Relaxed crystal structures

Ce2ScB6C3 (P6/mmm), relaxed in r2SCAN:
{"group": "P6/mmm", "cell": {"a": 6.558, "c": 3.549}, "sites": [["Ce", "2c", "1/3", "2/3", 0], ["Sc", "1a", 0, 0, 0], ["B", "6k", 0.2735, 0, 0.5], ["C", "3g", 0.5, 0, 0.5]]}

LaPt6B4 (P6/mmm), relaxed in LDA:
{"group": "P6/mmm", "cell": {"a": 5.966, "c": 5.363}, "sites": [["La", "1a", 0, 0, 0], ["Pt", "6i", 0.5, 0, 0.251], ["B", "2c", "1/3", "2/3", 0], ["B", "2d", "1/3", "2/3", 0.5]]}

BaPt6B4 (P6/mmm), relaxed in r2SCAN:
{"group": "P6/mmm", "cell": {"a": 6.112, "c": 5.396}, "sites": [["Ba", "1a", 0, 0, 0], ["Pt", "6i", 0.5, 0, 0.2519], ["B", "2c", "1/3", "2/3", 0], ["B", "2d", "1/3", "2/3", 0.5]]}

BaRh6B4 (P6/mmm), no spin, relaxed in r2SCAN:
{"group": "P6/mmm", "cell": {"a": 5.717, "c": 5.59}, "sites": [["Ba", "1a", 0, 0, 0], ["Rh", "6i", 0.5, 0, 0.2536], ["B", "2c", "1/3", "2/3", 0], ["B", "2d", "1/3", "2/3", 0.5]]}

YRh3B2 (P6/mmm), no spin, relaxed in r2SCAN:
{"group": "P6/mmm", "cell": {"a": 5.394, "c": 3.115}, "sites": [["Y", "1a", 0, 0, 0], ["Rh", "3g", 0.5, 0, 0.5], ["B", "2c", "1/3", "2/3", 0]]}

ScIr3B2 (P6/mmm), no spin, relaxed in r2SCAN:
{"group": "P6/mmm", "cell": {"a": 5.539, "c": 2.902}, "sites": [["Sc", "1a", 0, 0, 0], ["Ir", "3g", 0.5, 0, 0.5], ["B", "2c", "1/3", "2/3", 0]]}

LuIr3B2 (P6/mmm), no spin, relaxed in r2SCAN:
{"group": "P6/mmm", "cell": {"a": 5.413, "c": 3.113}, "sites": [["Lu", "1a", 0, 0, 0], ["Ir", "3g", 0.5, 0, 0.5], ["B", "2c", "1/3", "2/3", 0]]}

LuScIr6B4 (P6/mmm), relaxed in r2SCAN:
{"group": "P6/mmm", "cell": {"a": 5.55, "c": 5.844}, "sites": [["Lu", "1a", 0, 0, 0], ["Sc", "1b", 0, 0, 0.5], ["Ir", "6i", 0.5, 0, 0.2513], ["B", "2c", "1/3", "2/3", 0], ["B", "2d", "1/3", "2/3", 0.5]]}

LaGdIr6B4 (P6/mmm), relaxed in r2SCAN:
{"group": "P6/mmm", "cell": {"a": 5.507, "c": 6.252}, "sites": [["La", "1a", 0, 0, 0], ["Gd", "1b", 0, 0, 0.5], ["Ir", "6i", 0.5, 0, 0.254], ["B", "2c", "1/3", "2/3", 0], ["B", "2d", "1/3", "2/3", 0.5]]}
